Relaxed crystal structures

LiAlTe2 (P3m1), relaxed in r2SCAN:
{"group": "P3m1", "cell": {"a": 4.346, "c": 7.345}, "sites": [["Al", "1b", "1/3", "2/3", 0], ["Te", "1b", "1/3", "2/3", 0.3387], ["Li", "1c", "2/3", "1/3", 0.4421], ["Te", "1c", "2/3", "1/3", 0.8426]]}

KAlTe2 (I-4m2), relaxed in r2SCAN:
{"group": "I-4m2", "cell": {"a": 4.207, "c": 15.019}, "sites": [["K", "2a", 0, 0, 0], ["Al", "2c", 0, 0.5, 0.25], ["Te", "4e", 0, 0, 0.3567]]}

NaAlTe2 (P-4m2), relaxed in r2SCAN:
{"group": "P-4m2", "cell": {"a": 4.286, "c": 7.441}, "sites": [["Al", "1a", 0, 0, 0], ["Na", "1c", 0.5, 0.5, 0.5], ["Te", "2g", 0, 0.5, 0.2083]]}

MgAlPTe (P3m1), relaxed in r2SCAN:
{"group": "P3m1", "cell": {"a": 4.103, "c": 7.138}, "sites": [["Al", "1b", "1/3", "2/3", 0], ["Te", "1b", "1/3", "2/3", 0.3732], ["Mg", "1c", "2/3", "1/3", 0.5568], ["P", "1c", "2/3", "1/3", 0.9103]]}

AlP (R3m), relaxed in r2SCAN:
{"group": "R3m", "cell": {"a": 3.869, "c": 28.546}, "sites": [["Al", "3a", 0, 0, 0], ["Al", "3a", 0, 0, 0.2223], ["Al", "3a", 0, 0, 0.7777], ["P", "3a", 0, 0, 0.0831], ["P", "3a", 0, 0, 0.3057], ["P", "3a", 0, 0, 0.8611]]}
